Relaxed structures from a DFT study of B at the coincidence interface of Ru(0001) with bcc Ta(110)

They can include metastable forms and reference structures, such as a clean host or a free molecule. Learned potentials proposed many of the starting structures, and made any amorphous part.

A periodic cell (BRu83Ta40), relaxed in r2SCAN with the first 22 atoms held:
124
Lattice="-4.0563 7.0257 0 -6.7605 -7.0257 0 -0.5443 -0.341 24.4468" pbc="T T T"
Ta -5.84 -5.061 20.402
Ta -8.843 -3.606 20.443
Ta -6.482 -2.196 20.449
Ta -9.472 -0.865 20.43
Ta -4.063 -0.865 20.43
Ta -7.08 0.648 20.432
Ta -1.671 0.648 20.432
Ta -4.488 1.965 20.402
Ta -7.491 3.42 20.443
Ta -5.131 4.83 20.449
Ru -6.695 -4.581 22.696
Ru -5.197 -2.349 22.712
Ru -7.977 -2.241 22.729
Ru -2.569 -2.241 22.729
Ru -9.255 0.135 22.736
Ru -3.846 0.135 22.736
Ru -7.994 2.344 22.735
Ru -2.585 2.344 22.735
Ru -5.344 2.445 22.696
Ru -3.846 4.677 22.712
Ru -6.494 -0.021 22.759
Ru -1.085 -0.021 22.759
Ru -6.026 -5.851 0.43
Ru -7.409 -3.51 0.425
Ru -4.697 -3.532 0.417
Ru -8.742 -1.164 0.423
Ru -6.023 -1.197 0.429
Ru -3.334 -1.163 0.423
Ru -7.356 1.155 0.448
Ru -4.673 1.175 0.433
Ru -1.948 1.153 0.446
Ru -6.056 3.516 0.427
Ru -3.345 3.494 0.419
Ru -4.67 5.829 0.43
Ru -6.026 -4.299 2.54
Ru -7.371 -1.966 2.533
Ru -4.66 -1.97 2.533
Ru -1.965 -1.964 2.533
Ru -8.717 0.375 2.535
Ru -6.008 0.368 2.54
Ru -3.308 0.376 2.539
Ru -7.374 2.718 2.536
Ru -4.673 2.725 2.539
Ru -1.965 2.715 2.533
Ru -3.308 5.051 2.531
Ru -0.601 0.369 2.551
Ru -6.002 -5.876 4.673
Ru -7.363 -3.54 4.693
Ru -4.651 -3.53 4.685
Ru -8.706 -1.202 4.681
Ru -6 -1.193 4.691
Ru -3.3 -1.19 4.69
Ru -4.648 1.148 4.684
Ru -1.948 1.148 4.686
Ru -7.348 1.152 4.682
Ru -6.008 3.488 4.683
Ru -3.298 3.484 4.687
Ru -4.649 5.83 4.68
Ru -5.994 -4.314 6.812
Ru -7.332 -2.001 6.83
Ru -4.628 -1.974 6.842
Ru -8.679 0.347 6.788
Ru -5.993 0.366 6.829
Ru -3.271 0.359 6.849
Ru -0.587 0.362 6.824
Ru -7.353 2.715 6.837
Ru -4.642 2.703 6.835
Ru -5.991 5.04 6.818
Ru -3.277 5.035 6.818
Ru -1.929 2.693 6.852
Ru -5.962 -5.899 8.87
Ru -8.642 -1.231 8.894
Ru -5.977 -1.207 8.944
Ru -3.236 -1.209 8.941
Ru -4.63 1.138 8.932
Ru -7.36 1.157 8.919
Ru -5.999 3.479 8.945
Ru -3.296 3.474 8.932
Ru -4.613 5.83 8.921
Ru -7.339 -3.582 8.983
Ru -4.668 -3.543 8.953
Ru -1.902 1.12 9.013
B -6.939 -6.771 10.591
Ru -9.967 -1.946 11.026
Ru -8.698 0.283 11.028
Ru -6.039 0.442 11.021
Ru -7.179 -2.11 11.149
Ru -4.578 -1.911 11.072
Ru -3.343 0.315 11.128
Ru -4.656 2.645 11.093
Ru -7.43 2.758 11.114
Ru -2.035 2.767 11.15
Ru -5.85 5.033 11.13
Ru -6.157 -4.645 11.184
Ta -6.999 -7.019 12.979
Ta -5.074 -2.951 13.347
Ta -3.806 4.207 13.347
Ta -7.517 -4.21 13.41
Ta -8.152 -1.423 13.358
Ta -2.726 -1.448 13.372
Ta -5.546 -0.172 13.383
Ta -8.558 1.351 13.366
Ta -3.177 1.419 13.396
Ta -6.124 2.708 13.368
Ta -5.987 -4.957 15.724
Ta -8.975 -3.564 15.727
Ta -6.541 -2.178 15.744
Ta -4.091 -0.769 15.729
Ta -9.556 -0.738 15.657
Ta -7.06 0.61 15.726
Ta -1.634 0.634 15.671
Ta -4.644 2.058 15.736
Ta -7.589 3.427 15.727
Ta -5.2 4.862 15.729
Ta -7.424 -4.299 18.045
Ta -10.972 -0.068 18.044
Ta -5.011 -2.887 18.075
Ta -7.988 -1.502 18.062
Ta -2.565 -1.501 18.058
Ta -5.564 -0.089 18.07
Ta -8.518 1.315 18.06
Ta -3.106 1.327 18.06
Ta -6.069 2.708 18.057
Ta -3.67 4.151 18.061

A slab (BRu84Ta40), relaxed in r2SCAN with the first 22 atoms held:
125
Lattice="-4.0563 7.0257 0 -6.7605 -7.0257 0 0 0 34.99" pbc="T T F"
Ta -5.84 -5.061 13.443
Ta -4.488 1.965 13.443
Ta -6.482 -2.196 13.49
Ta -9.472 -0.865 13.47
Ta -4.063 -0.865 13.47
Ta -7.08 0.648 13.472
Ta -1.671 0.648 13.472
Ta -7.491 3.42 13.483
Ta -2.083 3.42 13.483
Ta -5.131 4.83 13.49
Ru -6.695 -4.581 15.737
Ru -5.344 2.445 15.737
Ru -5.197 -2.349 15.753
Ru -7.977 -2.241 15.77
Ru -2.569 -2.241 15.77
Ru -6.494 -0.021 15.8
Ru -1.085 -0.021 15.8
Ru -9.255 0.135 15.776
Ru -3.846 0.135 15.776
Ru -7.994 2.344 15.776
Ru -2.585 2.344 15.776
Ru -3.846 4.677 15.753
B -7.003 0.602 5.763
Ta -6.079 2.61 6.449
Ta -3.618 4.112 6.447
Ta -7.464 -4.281 6.476
Ta -4.971 -2.912 6.482
Ta -2.483 -1.54 6.484
Ta -7.925 -1.408 6.452
Ta -5.186 -0.236 6.497
Ta -0.179 -0.162 6.485
Ta -8.818 1.439 6.503
Ta -3.004 1.36 6.492
Ta -6.461 -2.185 8.749
Ta -9.456 -0.785 8.745
Ta -7.002 0.598 8.679
Ta -4.548 1.99 8.747
Ta -7.54 3.389 8.744
Ta -2.144 3.44 8.748
Ta -5.985 -4.978 8.848
Ta -3.965 -0.844 8.849
Ta -1.592 0.597 8.798
Ta -5.096 4.789 8.754
Ta -7.405 -4.309 11.103
Ta -4.983 -2.903 11.112
Ta -7.941 -1.499 11.091
Ta -2.522 -1.532 11.12
Ta -5.539 -0.093 11.104
Ta -0.114 -0.092 11.114
Ta -8.477 1.298 11.108
Ta -3.086 1.299 11.117
Ta -6.042 2.683 11.072
Ta -3.631 4.125 11.105
Ru -6.588 -6.182 17.916
Ru -5.258 -3.865 17.904
Ru -7.97 -3.841 17.913
Ru -9.304 -1.496 17.91
Ru -6.586 -1.531 17.915
Ru -3.896 -1.495 17.91
Ru -7.918 0.821 17.933
Ru -5.236 0.844 17.916
Ru -2.509 0.821 17.934
Ru -6.618 3.184 17.913
Ru -3.906 3.16 17.904
Ru -5.234 5.496 17.915
Ru -6.603 -4.624 20.021
Ru -7.951 -2.289 20.017
Ru -5.238 -2.295 20.015
Ru -2.542 -2.289 20.017
Ru -6.586 0.045 20.026
Ru -1.178 0.045 20.026
Ru -9.295 0.054 20.022
Ru -3.887 0.054 20.022
Ru -7.951 2.393 20.019
Ru -5.251 2.402 20.021
Ru -2.543 2.393 20.019
Ru -3.886 4.731 20.015
Ru -6.594 -6.192 22.156
Ru -7.948 -3.852 22.162
Ru -5.245 -3.851 22.161
Ru -9.301 -1.508 22.158
Ru -6.594 -1.511 22.155
Ru -3.892 -1.508 22.158
Ru -7.947 0.832 22.157
Ru -5.242 0.834 22.156
Ru -2.538 0.832 22.157
Ru -6.596 3.174 22.162
Ru -3.893 3.175 22.161
Ru -5.242 5.515 22.156
Ru -6.596 -4.631 24.305
Ru -7.948 -2.289 24.303
Ru -5.243 -2.288 24.303
Ru -2.539 -2.289 24.303
Ru -9.299 0.053 24.304
Ru -6.596 0.053 24.304
Ru -3.891 0.053 24.304
Ru -1.188 0.053 24.304
Ru -7.948 2.395 24.304
Ru -5.244 2.395 24.305
Ru -2.54 2.395 24.304
Ru -3.891 4.737 24.303
Ru -6.597 -6.192 26.436
Ru -7.949 -3.85 26.438
Ru -5.244 -3.85 26.437
Ru -9.3 -1.507 26.439
Ru -6.596 -1.509 26.439
Ru -3.892 -1.507 26.439
Ru -7.949 0.834 26.439
Ru -5.245 0.834 26.436
Ru -2.54 0.834 26.439
Ru -6.597 3.176 26.438
Ru -3.892 3.175 26.437
Ru -5.244 5.517 26.439
Ru -6.597 -4.63 28.482
Ru -7.949 -2.289 28.482
Ru -5.245 -2.288 28.482
Ru -2.541 -2.289 28.482
Ru -9.303 0.052 28.482
Ru -6.598 0.052 28.482
Ru -3.895 0.052 28.482
Ru -1.189 0.052 28.482
Ru -7.949 2.394 28.482
Ru -5.245 2.395 28.482
Ru -2.541 2.394 28.482
Ru -3.893 4.738 28.482

A slab (BRu84Ta40), relaxed in r2SCAN with the first 22 atoms held:
125
Lattice="-4.0563 7.0257 0 -6.7605 -7.0257 0 0 0 34.99" pbc="T T F"
Ta -5.84 -5.061 13.443
Ta -4.488 1.965 13.443
Ta -6.482 -2.196 13.49
Ta -9.472 -0.865 13.47
Ta -4.063 -0.865 13.47
Ta -7.08 0.648 13.472
Ta -1.671 0.648 13.472
Ta -7.491 3.42 13.483
Ta -2.083 3.42 13.483
Ta -5.131 4.83 13.49
Ru -6.695 -4.581 15.737
Ru -5.344 2.445 15.737
Ru -5.197 -2.349 15.753
Ru -7.977 -2.241 15.77
Ru -2.569 -2.241 15.77
Ru -6.494 -0.021 15.8
Ru -1.085 -0.021 15.8
Ru -9.255 0.135 15.776
Ru -3.846 0.135 15.776
Ru -7.994 2.344 15.776
Ru -2.585 2.344 15.776
Ru -3.846 4.677 15.753
Ta -7.413 -4.321 6.498
Ta -4.975 -2.916 6.497
Ta -7.95 -1.507 6.502
Ta -2.542 -1.507 6.503
Ta -5.513 -0.105 6.497
Ta -0.105 -0.105 6.497
Ta -8.492 1.302 6.5
Ta -3.084 1.302 6.5
Ta -6.061 2.705 6.497
Ta -3.623 4.11 6.498
Ta -5.92 -5.019 8.764
Ta -3.485 -3.615 8.758
Ta -6.463 -2.212 8.763
Ta -9.441 -0.807 8.763
Ta -4.033 -0.807 8.763
Ta -7.003 0.596 8.764
Ta -1.595 0.596 8.764
Ta -4.568 2.007 8.764
Ta -2.133 3.411 8.758
Ta -5.111 4.814 8.763
Ta -7.393 -4.326 11.089
Ta -4.984 -2.903 11.106
Ta -7.943 -1.519 11.108
Ta -2.535 -1.519 11.108
Ta -5.528 -0.098 11.108
Ta -0.12 -0.099 11.108
Ta -8.489 1.304 11.109
Ta -3.081 1.304 11.11
Ta -6.041 2.7 11.089
Ta -3.632 4.123 11.106
Ru -6.585 -6.182 17.916
Ru -5.256 -3.866 17.905
Ru -7.968 -3.842 17.915
Ru -9.303 -1.496 17.91
Ru -6.583 -1.531 17.915
Ru -3.895 -1.496 17.911
Ru -7.914 0.82 17.922
Ru -5.234 0.843 17.916
Ru -2.507 0.82 17.933
Ru -6.617 3.183 17.913
Ru -3.903 3.16 17.905
Ru -5.232 5.495 17.915
Ru -6.599 -4.625 20.018
Ru -7.947 -2.289 20.014
Ru -5.234 -2.295 20.017
Ru -2.54 -2.29 20.015
Ru -6.585 0.046 20.03
Ru -1.174 0.044 20.025
Ru -9.29 0.055 20.025
Ru -3.885 0.052 20.021
Ru -7.948 2.39 20.024
Ru -5.248 2.401 20.018
Ru -2.54 2.392 20.019
Ru -3.884 4.731 20.015
Ru -6.589 -6.194 22.16
Ru -7.945 -3.853 22.157
Ru -5.24 -3.853 22.166
Ru -9.297 -1.508 22.162
Ru -6.589 -1.509 22.16
Ru -3.888 -1.509 22.157
Ru -7.943 0.831 22.157
Ru -5.239 0.832 22.16
Ru -2.534 0.829 22.153
Ru -6.593 3.173 22.167
Ru -3.889 3.175 22.157
Ru -5.239 5.515 22.152
Ru -6.592 -4.631 24.29
Ru -7.944 -2.29 24.286
Ru -5.239 -2.289 24.307
Ru -2.534 -2.29 24.306
Ru -9.294 0.052 24.314
Ru -6.591 0.053 24.314
Ru -3.887 0.052 24.305
Ru -1.182 0.052 24.302
Ru -7.942 2.395 24.313
Ru -5.24 2.394 24.291
Ru -2.535 2.395 24.294
Ru -3.886 4.738 24.301
Ru -6.595 -6.183 26.436
Ru -7.947 -3.852 26.439
Ru -5.243 -3.852 26.432
Ru -9.291 -1.518 26.437
Ru -6.597 -1.513 26.435
Ru -3.888 -1.509 26.434
Ru -7.944 0.835 26.443
Ru -5.237 0.839 26.438
Ru -2.533 0.834 26.432
Ru -6.585 3.174 26.441
Ru -3.885 3.175 26.433
Ru -5.235 5.522 26.436
Ru -6.622 -4.612 28.481
Ru -7.947 -2.33 28.481
Ru -5.24 -2.287 28.483
Ru -2.534 -2.283 28.481
Ru -9.384 0.004 28.538
Ru -6.505 0.006 28.543
Ru -3.893 0.049 28.482
Ru -1.176 0.066 28.486
Ru -5.207 2.409 28.481
Ru -2.538 2.393 28.48
Ru -7.942 2.494 28.543
Ru -3.885 4.732 28.483
B -7.943 0.832 29.667
